Relaxed structures: Pm-3m LaZn(100) on Pnma NdScO3(101)

5 cells of LaZn(100) on 1 of NdScO3(101), with [02-1] along [010]; the film is strained by −3.8% and −4.2% in the plane and +5.6% along its normal. The learned potential PET-MAD placed the film on the substrate, for up to three pairs of terminations. DFT then relaxed up to 6 Å on each side of the interface, with the rest of the substrate held and the rest of the film rigid, and the same atoms of each slab alone.

The interface (20 La, 20 Nd, 60 O, 20 Sc and 20 Zn atoms), relaxed in r2SCAN+rVV10:
140
Lattice="8.0038 0 0 0 8.0393 0 0 0 50.4" pbc="T T F"
O 2.001 2.743 7.637
Nd 2 4.778 8.479
Nd 2.001 0.82 8.672
O 0.358 6.884 8.785
O 3.641 6.89 8.786
O 4.557 3.765 8.939
O 7.451 3.767 8.939
Nd 6.003 1.866 9.105
Nd 6.003 5.589 9.093
O 6.004 7.78 10.277
O 0.377 1.428 10.381
O 3.632 1.429 10.379
O 2.002 4.022 10.637
Sc 4.01 7.438 10.78
Sc 7.997 7.436 10.779
Sc 0.011 3.464 10.908
Sc 3.993 3.466 10.91
O 6.003 2.838 11.181
O 4.476 5.459 11.275
O 7.541 5.458 11.282
O 2.002 7.269 11.363
Nd 2.002 1.309 12.644
Nd 2.001 5.334 12.751
O 0.427 3.095 12.926
O 3.574 3.099 12.926
O 4.396 7.883 12.902
O 7.612 7.885 12.902
Nd 6.006 5.758 13.062
Nd 6.005 1.596 13.17
O 6.003 3.797 14.349
O 0.458 5.544 14.532
O 3.544 5.544 14.532
O 2.001 0.112 14.671
Sc 0 3.544 14.947
Sc 4.002 3.544 14.947
Sc 0 7.564 14.947
Sc 4.002 7.564 14.947
O 6.003 6.976 15.223
O 4.459 1.544 15.362
O 7.546 1.544 15.362
O 2.001 3.291 15.545
Nd 2.001 5.455 16.668
Nd 2.001 1.319 16.789
O 4.459 4.039 16.949
O 7.546 4.039 16.949
O 0.458 7.228 16.962
O 3.544 7.228 16.962
Nd 6.003 1.908 17.122
Nd 6.003 5.811 17.243
O 6.003 7.975 18.365
O 0.458 1.683 18.548
O 3.544 1.683 18.548
O 2.001 4.29 18.687
Sc 0 3.703 18.964
Sc 4.002 3.703 18.964
Sc 0 7.722 18.964
Sc 4.002 7.722 18.964
O 6.003 3.115 19.24
O 4.459 5.723 19.379
O 7.546 5.723 19.379
O 2.001 7.47 19.562
Nd 2.001 1.594 20.684
Nd 2.001 5.497 20.805
O 4.459 0.178 20.965
O 7.546 0.178 20.965
O 0.458 3.366 20.978
O 3.544 3.366 20.978
Nd 6.003 6.086 21.138
Nd 6.003 1.95 21.26
O 6.005 4.116 22.388
O 0.462 5.859 22.575
O 3.541 5.859 22.572
O 2 0.427 22.703
Sc 0.012 3.856 22.974
Sc 3.992 3.854 22.971
Sc 0.003 7.875 22.962
Sc 3.998 7.876 22.962
O 6.003 7.319 23.247
O 4.463 1.857 23.374
O 7.551 1.857 23.38
O 2.003 3.615 23.62
Nd 1.994 1.585 24.825
Nd 1.997 5.772 24.76
O 4.468 4.359 24.947
O 7.554 4.364 24.96
O 0.42 7.538 24.982
O 3.57 7.544 24.976
Nd 6.006 2.193 25.15
Nd 6.012 6.141 25.255
O 6.001 0.299 26.545
O 0.342 1.985 26.523
O 3.662 1.984 26.512
Sc 4.018 4.02 26.893
Sc 7.982 4.016 26.926
O 2.003 4.446 26.872
Sc 0.015 7.992 26.983
Sc 3.982 7.983 26.968
O 4.433 6.014 27.249
O 5.995 3.532 27.253
O 7.557 6.015 27.291
La 2.059 2.099 28.552
La 1.95 5.865 28.966
La 6.017 1.987 29.105
La 5.945 5.787 29.12
Zn 3.84 0.074 30.146
Zn 0.18 3.655 30.384
Zn 3.754 3.664 30.688
La 0.754 0.344 30.892
Zn 5.86 7.972 31.566
Zn 7.257 5.542 31.774
La 3.331 1.225 33.128
La 6.298 2.857 33.105
La 4.364 5.892 33.092
La 1.664 4.218 33.158
La 7.898 7.605 33.738
Zn 5.525 0.364 35.221
Zn 0.723 1.972 35.221
Zn 3.924 3.58 35.221
Zn 7.126 5.187 35.221
Zn 2.323 6.795 35.221
La 3.124 1.168 37.194
La 6.325 2.776 37.194
La 1.523 4.383 37.194
La 4.725 5.991 37.194
La 7.926 7.599 37.194
Zn 5.532 0.365 39.159
Zn 0.73 1.973 39.159
Zn 3.931 3.581 39.159
Zn 7.133 5.189 39.159
Zn 2.331 6.796 39.159
La 3.127 1.16 41.109
La 6.328 2.768 41.109
La 1.526 4.376 41.109
La 4.727 5.984 41.109
La 7.929 7.592 41.109
Zn 5.531 0.359 42.913
Zn 0.729 1.967 42.913
Zn 3.931 3.575 42.913
Zn 7.132 5.182 42.913
Zn 2.33 6.79 42.913

The slab of Pnma NdScO3(101) alone (20 Nd, 60 O and 20 Sc atoms), relaxed in r2SCAN+rVV10:
100
Lattice="8.0038 0 0 0 8.0393 0 0 0 33.6" pbc="T T F"
O 2.001 2.743 7.037
Nd 2 4.778 7.88
Nd 2.001 0.82 8.072
O 0.358 6.884 8.186
O 3.641 6.89 8.186
O 4.557 3.765 8.339
O 7.451 3.767 8.339
Nd 6.003 1.866 8.505
Nd 6.003 5.589 8.494
O 6.004 7.78 9.677
O 0.377 1.428 9.782
O 3.632 1.429 9.78
O 2.002 4.022 10.038
Sc 4.01 7.438 10.181
Sc 7.997 7.436 10.18
Sc 0.011 3.464 10.309
Sc 3.993 3.466 10.311
O 6.003 2.838 10.581
O 4.476 5.459 10.676
O 7.541 5.458 10.683
O 2.002 7.269 10.763
Nd 2.002 1.309 12.044
Nd 2.001 5.334 12.152
O 0.427 3.095 12.326
O 3.574 3.099 12.326
O 4.396 7.883 12.302
O 7.612 7.885 12.303
Nd 6.006 5.758 12.463
Nd 6.005 1.596 12.571
O 6.003 3.797 13.749
O 0.458 5.544 13.932
O 3.544 5.544 13.932
O 2.001 0.112 14.071
Sc 0 3.544 14.347
Sc 4.002 3.544 14.347
Sc 0 7.564 14.347
Sc 4.002 7.564 14.347
O 6.003 6.976 14.624
O 4.459 1.544 14.763
O 7.546 1.544 14.763
O 2.001 3.291 14.946
Nd 2.001 5.455 16.068
Nd 2.001 1.319 16.189
O 4.459 4.039 16.349
O 7.546 4.039 16.349
O 0.458 7.228 16.362
O 3.544 7.228 16.362
Nd 6.003 1.908 16.522
Nd 6.003 5.811 16.644
O 6.003 7.975 17.766
O 0.458 1.683 17.949
O 3.544 1.683 17.949
O 2.001 4.29 18.088
Sc 0 3.703 18.364
Sc 4.002 3.703 18.364
Sc 0 7.722 18.364
Sc 4.002 7.722 18.364
O 6.003 3.115 18.64
O 4.459 5.723 18.779
O 7.546 5.723 18.779
O 2.001 7.47 18.962
Nd 2.001 1.594 20.084
Nd 2.001 5.497 20.206
O 4.459 0.178 20.366
O 7.546 0.178 20.366
O 0.458 3.366 20.379
O 3.544 3.366 20.379
Nd 6.003 6.086 20.539
Nd 6.003 1.95 20.66
O 6.003 4.163 21.873
O 0.426 5.851 21.971
O 3.576 5.851 21.972
O 2.001 0.494 22.097
Sc 0.029 3.822 22.341
Sc 3.973 3.822 22.341
Sc 0.049 7.884 22.369
Sc 3.953 7.884 22.369
O 6.003 7.288 22.667
O 4.491 1.841 22.761
O 7.514 1.841 22.761
O 2.001 3.611 22.916
Nd 2.001 5.623 24.331
Nd 2.001 1.774 24.366
O 4.372 4.203 24.355
O 7.634 4.203 24.355
Nd 6.003 5.817 24.443
O 0.578 7.585 24.372
O 3.424 7.585 24.372
Nd 6.003 2.111 24.589
O 6.003 7.909 25.701
O 2.001 3.818 25.819
O 0.197 1.771 26.019
O 3.805 1.771 26.019
Sc 4.101 7.828 26.183
Sc 7.905 7.828 26.183
Sc 0.023 3.904 26.34
Sc 3.979 3.904 26.341
O 6.003 3.664 26.459
O 0.171 5.913 26.52
O 3.831 5.913 26.52

The strained slab of Pm-3m LaZn(100) alone (20 La and 20 Zn atoms), relaxed in r2SCAN+rVV10:
40
Lattice="8.0038 0 0 0 8.0393 0 0 0 26.88" pbc="T T F"
La 1.477 4.452 6.85
La 3.07 1.233 6.867
La 6.271 2.848 6.857
La 4.681 6.064 6.87
La 7.875 7.673 6.867
Zn 5.476 0.442 8.576
Zn 0.668 2.051 8.573
Zn 3.871 3.649 8.573
Zn 7.086 5.252 8.573
Zn 2.27 6.856 8.572
La 3.071 1.235 10.547
La 6.273 2.848 10.549
La 4.677 6.063 10.546
La 7.876 7.67 10.547
La 1.475 4.453 10.551
Zn 5.475 0.434 12.466
Zn 0.673 2.042 12.466
Zn 3.874 3.65 12.466
Zn 7.076 5.258 12.466
Zn 2.273 6.866 12.466
La 3.074 1.238 14.439
La 6.275 2.846 14.439
La 1.473 4.454 14.439
La 4.675 6.062 14.439
La 7.876 7.67 14.439
Zn 5.482 0.435 16.404
Zn 0.68 2.043 16.404
Zn 3.881 3.651 16.404
Zn 7.083 5.259 16.404
Zn 2.281 6.867 16.404
La 3.077 1.231 18.353
La 6.278 2.839 18.353
La 1.476 4.447 18.353
La 4.677 6.054 18.353
La 7.879 7.662 18.353
Zn 5.481 0.429 20.158
Zn 0.679 2.037 20.158
Zn 3.881 3.645 20.158
Zn 7.082 5.253 20.158
Zn 2.28 6.861 20.158

The interface (20 La, 20 Nd, 60 O, 20 Sc and 20 Zn atoms), relaxed in r2SCAN+rVV10:
140
Lattice="8.0038 0 0 0 8.0393 0 0 0 48" pbc="T T F"
O 4.148 5.357 6.652
O 7.839 5.355 6.65
O 1.999 7.581 6.704
Sc 4.019 7.372 6.805
Sc 7.984 7.371 6.806
Sc 0.087 3.422 6.905
Sc 3.914 3.421 6.904
O 4.236 1.444 7.039
O 7.769 1.445 7.04
O 2.002 3.339 7.304
O 6.001 7.408 7.361
Nd 2 1.162 8.603
Nd 2.007 5.432 8.649
Nd 6.003 1.415 8.787
O 4.529 3.627 8.759
O 7.473 3.625 8.759
Nd 6.007 5.596 8.837
O 0.376 7.106 8.816
O 3.625 7.113 8.816
O 6.002 7.638 10.308
O 0.458 1.384 10.43
O 3.542 1.385 10.43
O 1.999 3.93 10.467
Sc 4.042 3.382 10.796
Sc 7.962 3.381 10.795
Sc 4.024 7.441 10.838
Sc 7.981 7.438 10.838
O 6.002 2.809 11.085
O 4.396 5.413 11.178
O 7.61 5.412 11.178
O 2.001 7.152 11.413
Nd 2.001 1.277 12.535
Nd 2.001 5.18 12.656
O 0.458 3.05 12.829
O 3.544 3.05 12.829
O 4.459 7.9 12.817
O 7.546 7.9 12.817
Nd 6.003 5.769 12.989
Nd 6.003 1.633 13.111
O 6.003 3.797 14.233
O 0.458 5.544 14.416
O 3.544 5.544 14.416
O 2.001 0.112 14.555
Sc 0 3.544 14.831
Sc 4.002 3.544 14.831
Sc 0 7.564 14.831
Sc 4.002 7.564 14.831
O 6.003 6.976 15.107
O 4.459 1.544 15.246
O 7.546 1.544 15.246
O 2.001 3.291 15.429
Nd 2.001 5.455 16.552
Nd 2.001 1.319 16.673
O 4.459 4.039 16.833
O 7.546 4.039 16.833
O 0.458 7.228 16.846
O 3.544 7.228 16.846
Nd 6.003 1.908 17.006
Nd 6.003 5.811 17.127
O 6.003 7.975 18.25
O 0.458 1.683 18.433
O 3.544 1.683 18.433
O 2.001 4.29 18.572
Sc 0 3.703 18.848
Sc 4.002 3.703 18.848
Sc 0 7.722 18.848
Sc 4.002 7.722 18.848
O 6.003 3.115 19.124
O 4.459 5.723 19.263
O 7.546 5.723 19.263
O 2.001 7.47 19.446
Nd 2.008 1.607 20.538
Nd 2.016 5.498 20.7
O 4.421 0.187 20.825
O 7.55 0.203 20.809
O 0.458 3.391 20.865
O 3.579 3.381 20.876
Nd 6 6.051 21.004
Nd 5.98 1.937 21.161
O 6.012 4.143 22.392
O 0.43 5.847 22.448
O 1.991 0.4 22.51
O 3.561 5.831 22.503
Sc 0.012 7.88 22.809
Sc 3.965 7.873 22.847
Sc 0.035 3.832 22.885
Sc 3.981 3.821 22.931
O 5.992 7.389 22.976
O 4.462 1.832 23.268
O 7.572 1.853 23.27
O 2.011 3.561 23.47
Nd 1.927 5.762 24.563
Nd 1.95 1.499 24.691
Nd 6.04 6.027 24.83
O 3.406 7.544 24.848
O 0.427 7.554 24.824
O 7.662 4.357 24.937
Nd 6.038 2.172 24.994
O 4.525 4.224 24.981
O 5.866 0.122 26.022
La 3.962 7.594 27.294
La 4.273 3.974 27.435
La 7.708 7.884 27.374
La 0.088 4.412 27.454
La 1.793 2.056 28.48
Zn 6.71 2.361 29.137
Zn 5.919 6.015 29.344
Zn 2.562 4.848 29.709
Zn 4.543 1.241 29.765
Zn 1.408 7.205 29.848
La 6.885 0.271 31.529
La 0.147 4.97 31.541
La 5.203 3.686 31.553
La 1.968 2.005 31.69
La 3.724 6.839 31.667
Zn 4.393 1.138 33.562
Zn 7.595 2.746 33.562
Zn 2.793 4.353 33.562
Zn 5.994 5.961 33.562
Zn 1.192 7.569 33.562
La 6.795 0.334 35.535
La 1.992 1.942 35.535
La 5.194 3.55 35.535
La 0.392 5.157 35.535
La 3.593 6.765 35.535
Zn 4.401 1.139 37.5
Zn 7.602 2.747 37.5
Zn 2.8 4.355 37.5
Zn 6.001 5.962 37.5
Zn 1.199 7.57 37.5
La 6.797 0.326 39.45
La 1.995 1.934 39.45
La 5.197 3.542 39.45
La 0.394 5.15 39.45
La 3.596 6.758 39.45
Zn 4.4 1.133 41.254
Zn 7.601 2.74 41.254
Zn 2.799 4.348 41.254
Zn 6 5.956 41.254
Zn 1.198 7.564 41.254

The slab of Pnma NdScO3(101) alone (20 Nd, 60 O and 20 Sc atoms), relaxed in r2SCAN+rVV10:
100
Lattice="8.0038 0 0 0 8.0393 0 0 0 33.6" pbc="T T F"
O 4.148 5.357 7.048
O 7.839 5.355 7.046
O 1.999 7.581 7.1
Sc 4.019 7.372 7.201
Sc 7.984 7.371 7.202
Sc 0.087 3.422 7.301
Sc 3.914 3.421 7.3
O 4.236 1.444 7.434
O 7.769 1.445 7.436
O 2.002 3.339 7.7
O 6.001 7.408 7.756
Nd 2 1.162 8.998
Nd 2.007 5.432 9.045
Nd 6.003 1.415 9.183
O 4.529 3.627 9.155
O 7.473 3.625 9.155
Nd 6.007 5.596 9.233
O 0.376 7.106 9.212
O 3.625 7.113 9.212
O 6.002 7.638 10.704
O 0.458 1.384 10.826
O 3.542 1.385 10.826
O 1.999 3.93 10.863
Sc 4.042 3.382 11.192
Sc 7.962 3.381 11.191
Sc 4.024 7.441 11.234
Sc 7.981 7.438 11.234
O 6.002 2.809 11.481
O 4.396 5.413 11.574
O 7.61 5.412 11.574
O 2.001 7.152 11.809
Nd 2.001 1.277 12.931
Nd 2.001 5.18 13.052
O 0.458 3.05 13.225
O 3.544 3.05 13.225
O 4.459 7.9 13.212
O 7.546 7.9 13.212
Nd 6.003 5.769 13.385
Nd 6.003 1.633 13.507
O 6.003 3.797 14.629
O 0.458 5.544 14.812
O 3.544 5.544 14.812
O 2.001 0.112 14.951
Sc 0 3.544 15.227
Sc 4.002 3.544 15.227
Sc 0 7.564 15.227
Sc 4.002 7.564 15.227
O 6.003 6.976 15.503
O 4.459 1.544 15.642
O 7.546 1.544 15.642
O 2.001 3.291 15.825
Nd 2.001 5.455 16.948
Nd 2.001 1.319 17.069
O 4.459 4.039 17.229
O 7.546 4.039 17.229
O 0.458 7.228 17.242
O 3.544 7.228 17.242
Nd 6.003 1.908 17.402
Nd 6.003 5.811 17.523
O 6.003 7.975 18.645
O 0.458 1.683 18.828
O 3.544 1.683 18.828
O 2.001 4.29 18.968
Sc 0 3.703 19.244
Sc 4.002 3.703 19.244
Sc 0 7.722 19.244
Sc 4.002 7.722 19.244
O 6.003 3.115 19.52
O 4.459 5.723 19.659
O 7.546 5.723 19.659
O 2.001 7.47 19.842
Nd 2.002 1.631 20.927
Nd 2.002 5.478 21.075
O 4.468 0.173 21.234
O 7.535 0.173 21.234
O 0.437 3.375 21.266
O 3.567 3.376 21.266
Nd 6.002 6.013 21.407
Nd 6.001 1.966 21.545
O 6.004 4.064 22.716
O 0.504 5.843 22.845
O 3.499 5.844 22.847
O 2 0.45 22.924
Sc 4.02 7.842 23.231
Sc 7.985 7.84 23.226
Sc 0.002 3.873 23.366
Sc 4.003 3.874 23.368
O 6.003 7.248 23.483
O 4.428 1.846 23.75
O 7.584 1.845 23.754
O 2.002 3.521 23.93
Nd 2.001 5.728 24.935
Nd 1.995 1.367 24.966
O 0.541 7.525 25.171
O 3.452 7.533 25.172
O 4.412 4.463 25.319
O 7.6 4.463 25.32
Nd 6.004 2.446 25.422
Nd 6.012 6.512 25.621
O 6.006 0.54 26.48

The interface (20 La, 20 Nd, 60 O, 20 Sc and 20 Zn atoms), relaxed in r2SCAN+rVV10:
140
Lattice="8.0038 0 0 0 8.0393 0 0 0 48" pbc="T T F"
O 4.148 5.357 7.044
O 7.839 5.355 7.043
O 1.999 7.581 7.096
Sc 4.019 7.372 7.197
Sc 7.984 7.371 7.198
Sc 0.087 3.422 7.298
Sc 3.914 3.421 7.297
O 4.236 1.444 7.431
O 7.769 1.445 7.432
O 2.002 3.339 7.697
O 6.001 7.408 7.753
Nd 2 1.162 8.995
Nd 2.007 5.432 9.042
Nd 6.003 1.415 9.18
O 4.529 3.627 9.151
O 7.473 3.625 9.152
Nd 6.007 5.596 9.229
O 0.376 7.106 9.209
O 3.625 7.113 9.209
O 6.002 7.638 10.7
O 0.458 1.384 10.822
O 3.542 1.385 10.823
O 1.999 3.93 10.86
Sc 4.042 3.382 11.189
Sc 7.962 3.381 11.188
Sc 4.024 7.441 11.231
Sc 7.981 7.438 11.231
O 6.002 2.809 11.478
O 4.396 5.413 11.571
O 7.61 5.412 11.571
O 2.001 7.152 11.806
Nd 2.001 1.277 12.928
Nd 2.001 5.18 13.049
O 0.458 3.05 13.222
O 3.544 3.05 13.222
O 4.459 7.9 13.209
O 7.546 7.9 13.209
Nd 6.003 5.769 13.382
Nd 6.003 1.633 13.503
O 6.003 3.797 14.626
O 0.458 5.544 14.809
O 3.544 5.544 14.809
O 2.001 0.112 14.948
Sc 0 3.544 15.224
Sc 4.002 3.544 15.224
Sc 0 7.564 15.224
Sc 4.002 7.564 15.224
O 6.003 6.976 15.5
O 4.459 1.544 15.639
O 7.546 1.544 15.639
O 2.001 3.291 15.822
Nd 2.001 5.455 16.944
Nd 2.001 1.319 17.066
O 4.459 4.039 17.226
O 7.546 4.039 17.226
O 0.458 7.228 17.238
O 3.544 7.228 17.238
Nd 6.003 1.908 17.399
Nd 6.003 5.811 17.52
O 6.003 7.975 18.642
O 0.458 1.683 18.825
O 3.544 1.683 18.825
O 2.001 4.29 18.964
Sc 0 3.703 19.24
Sc 4.002 3.703 19.24
Sc 0 7.722 19.24
Sc 4.002 7.722 19.24
O 6.003 3.115 19.517
O 4.459 5.723 19.656
O 7.546 5.723 19.656
O 2.001 7.47 19.839
Nd 2.005 1.598 20.934
Nd 2.002 5.497 21.072
O 4.441 0.192 21.233
O 7.566 0.193 21.234
O 0.453 3.35 21.261
O 3.548 3.374 21.252
Nd 6 6.054 21.426
Nd 6.002 1.939 21.534
O 6.018 4.056 22.659
O 0.438 5.84 22.794
O 3.543 5.859 22.821
O 1.996 0.45 22.951
Sc 3.993 3.858 23.249
Sc 0.03 7.847 23.217
Sc 0.022 3.862 23.287
Sc 3.985 7.884 23.259
O 6.011 7.346 23.472
O 4.471 1.875 23.712
O 7.624 1.841 23.824
O 2.018 3.568 23.922
Nd 1.878 1.481 25.107
Nd 2.045 5.634 25.066
O 7.521 4.438 25.231
O 4.57 4.514 25.162
O 0.471 7.415 25.219
O 3.466 7.59 25.218
Nd 5.989 2.497 25.415
Nd 6.178 6.292 25.517
O 5.653 0.682 27.128
Zn 4.335 4.555 27.176
Zn 3.574 7.66 27.22
Zn 0.713 7.221 27.334
Zn 7.646 1.471 27.787
Zn 2.265 3.112 27.76
La 7.675 4.367 28.724
La 4.828 2.085 29.007
La 6.156 7.131 29.195
La 3.006 5.614 29.521
La 1.655 0.664 29.666
Zn 7.13 1.816 31.059
Zn 1.991 3.265 31.106
Zn 5.646 4.638 31.18
Zn 0.491 6.143 31.231
Zn 4.057 7.986 31.356
La 1.479 0.736 33.192
La 4.681 2.344 33.192
La 7.882 3.951 33.192
La 3.08 5.559 33.192
La 6.281 7.167 33.192
Zn 7.082 1.54 35.165
Zn 2.279 3.147 35.165
Zn 5.481 4.755 35.165
Zn 0.679 6.363 35.165
Zn 3.88 7.971 35.165
La 1.477 0.733 37.067
La 4.678 2.341 37.067
La 7.88 3.949 37.067
La 3.078 5.557 37.067
La 6.279 7.165 37.067
Zn 7.084 1.535 39.099
Zn 2.281 3.143 39.099
Zn 5.483 4.751 39.099
Zn 0.68 6.359 39.099
Zn 3.882 7.967 39.099
La 1.476 0.727 40.906
La 4.678 2.335 40.906
La 7.879 3.942 40.906
La 3.077 5.55 40.906
La 6.279 7.158 40.906

The strained slab of Pm-3m LaZn(100) alone (20 La and 20 Zn atoms), relaxed in r2SCAN+rVV10:
40
Lattice="8.0038 0 0 0 8.0393 0 0 0 26.88" pbc="T T F"
Zn 5.475 4.717 6.569
Zn 7.607 1.335 6.775
Zn 2.208 2.567 6.78
Zn 0.826 6.776 6.786
Zn 3.428 7.983 6.793
La 4.871 2.257 8.511
La 7.916 4.026 8.509
La 3.088 5.322 8.544
La 6.164 7.102 8.541
La 1.507 0.66 8.93
Zn 5.516 4.671 10.541
Zn 7.023 1.493 10.614
Zn 2.327 3.15 10.616
Zn 0.675 6.195 10.61
Zn 3.991 7.877 10.615
La 1.505 0.659 12.54
La 4.707 2.267 12.54
La 7.908 3.874 12.54
La 3.106 5.482 12.54
La 6.308 7.09 12.54
Zn 7.108 1.463 14.513
Zn 2.306 3.07 14.513
Zn 5.507 4.678 14.513
Zn 0.705 6.286 14.513
Zn 3.906 7.894 14.513
La 1.503 0.656 16.415
La 4.705 2.264 16.415
La 7.906 3.872 16.415
La 3.104 5.48 16.415
La 6.306 7.088 16.415
Zn 7.11 1.458 18.447
Zn 2.308 3.066 18.447
Zn 5.509 4.674 18.447
Zn 0.707 6.282 18.447
Zn 3.908 7.89 18.447
La 1.503 0.65 20.254
La 4.704 2.258 20.254
La 7.906 3.865 20.254
La 3.103 5.473 20.254
La 6.305 7.081 20.254
